Relaxed structures: Fm-3m NaCl(100) on Pnma Sb2Se3(100)

3 cells of NaCl(100) on 1 of Sb2Se3(100), with [011] along [010]; the film is strained by +1.7% and −1.2% in the plane and +0.1% along its normal. The learned potential PET-MAD placed the film on the substrate, for up to three pairs of terminations. DFT then relaxed up to 6 Å on each side of the interface, with the rest of the substrate held and the rest of the film rigid, and the same atoms of each slab alone.

The interface (21 Cl, 21 Na, 16 Sb and 24 Se atoms), relaxed in r2SCAN+rVV10:
82
Lattice="3.9915 0 0 0 11.6356 0 0 0 56" pbc="T T F"
Se 0.994 2.22 6.679
Se 2.988 5.281 7.497
Sb 2.986 0.526 7.552
Sb 0.992 4.043 8.741
Se 0.998 10.084 8.675
Sb 2.988 7.879 9.658
Se 2.992 1.492 9.93
Se 0.994 6.416 10.761
Sb 0.993 11.212 11.004
Se 2.994 9.385 11.829
Se 0.998 3.567 12.783
Sb 2.994 5.378 13.563
Se 2.994 0.633 13.775
Se 0.998 7.304 14.664
Sb 0.998 1.996 14.945
Sb 2.994 9.64 15.664
Se 2.994 4.331 15.945
Se 0.998 11.002 16.834
Sb 0.998 6.258 17.046
Se 2.994 8.068 17.825
Se 0.998 2.251 18.78
Sb 2.994 0.44 19.559
Se 2.994 5.184 19.771
Se 0.998 10.149 20.661
Sb 0.998 3.822 20.941
Sb 2.994 7.814 21.661
Se 2.994 1.487 21.941
Se 0.998 6.451 22.831
Sb 0.998 11.196 23.043
Se 2.994 9.385 23.822
Se 0.97 3.556 24.721
Sb 2.962 5.423 25.552
Se 2.967 0.642 25.81
Se 0.97 7.285 26.61
Sb 0.972 2.159 26.933
Sb 2.966 10.019 27.625
Se 2.966 4.252 27.874
Sb 0.968 6.406 29.043
Se 0.971 11.12 28.993
Se 2.964 8.096 29.771
Cl 0.938 1.94 32.492
Cl 0.941 5.804 32.502
Na 2.934 3.85 32.618
Na 2.934 11.614 32.607
Na 2.936 7.802 32.714
Cl 0.94 9.714 32.678
Na 0.934 1.94 35.336
Cl 2.93 0.027 35.391
Cl 2.93 3.887 35.364
Na 0.934 5.819 35.363
Cl 2.93 7.747 35.42
Na 0.934 9.719 35.398
Na 2.929 0.01 38.166
Cl 0.933 1.949 38.166
Na 2.929 3.889 38.166
Cl 0.933 5.828 38.166
Na 2.929 7.767 38.166
Cl 0.933 9.707 38.166
Cl 2.929 0.01 40.946
Na 0.933 1.949 40.946
Cl 2.929 3.889 40.946
Na 0.933 5.828 40.946
Cl 2.929 7.767 40.946
Na 0.933 9.707 40.946
Na 2.929 0.01 43.726
Cl 0.933 1.949 43.726
Na 2.929 3.889 43.726
Cl 0.933 5.828 43.726
Na 2.929 7.767 43.726
Cl 0.933 9.707 43.726
Cl 2.931 0.01 46.492
Na 0.944 1.955 46.523
Cl 2.931 3.889 46.492
Na 0.944 5.833 46.523
Cl 2.931 7.767 46.492
Na 0.944 9.712 46.523
Na 2.932 0.01 49.23
Na 2.932 3.888 49.23
Na 2.932 7.767 49.23
Cl 0.935 1.947 49.335
Cl 0.935 5.826 49.335
Cl 0.935 9.704 49.335

The strained slab of Fm-3m NaCl(100) alone (21 Cl and 21 Na atoms), relaxed in r2SCAN+rVV10:
42
Lattice="3.9915 0 0 0 11.6356 0 0 0 30.24" pbc="T T F"
Cl 0.929 1.957 6.736
Cl 0.926 5.83 6.735
Cl 0.93 9.71 6.734
Na 2.927 0.013 6.839
Na 2.918 3.89 6.838
Na 2.918 7.769 6.842
Na 0.923 1.955 9.535
Na 0.926 5.83 9.536
Na 0.923 9.713 9.535
Cl 2.923 0.017 9.571
Cl 2.921 3.894 9.573
Cl 2.918 7.774 9.572
Na 2.921 0.02 12.338
Cl 0.925 1.959 12.338
Na 2.921 3.898 12.338
Cl 0.925 5.837 12.338
Na 2.921 7.777 12.338
Cl 0.925 9.716 12.338
Cl 2.921 0.02 15.117
Na 0.925 1.959 15.117
Cl 2.921 3.898 15.117
Na 0.925 5.837 15.117
Cl 2.921 7.777 15.117
Na 0.925 9.716 15.117
Na 2.921 0.02 17.897
Cl 0.925 1.959 17.897
Na 2.921 3.898 17.897
Cl 0.925 5.837 17.897
Na 2.921 7.777 17.897
Cl 0.925 9.716 17.897
Cl 2.923 0.019 20.663
Na 0.936 1.964 20.694
Cl 2.923 3.898 20.663
Na 0.936 5.843 20.694
Cl 2.923 7.776 20.663
Na 0.936 9.721 20.694
Na 2.924 0.019 23.401
Na 2.924 3.898 23.401
Na 2.924 7.776 23.401
Cl 0.928 1.957 23.506
Cl 0.928 5.835 23.506
Cl 0.928 9.714 23.506
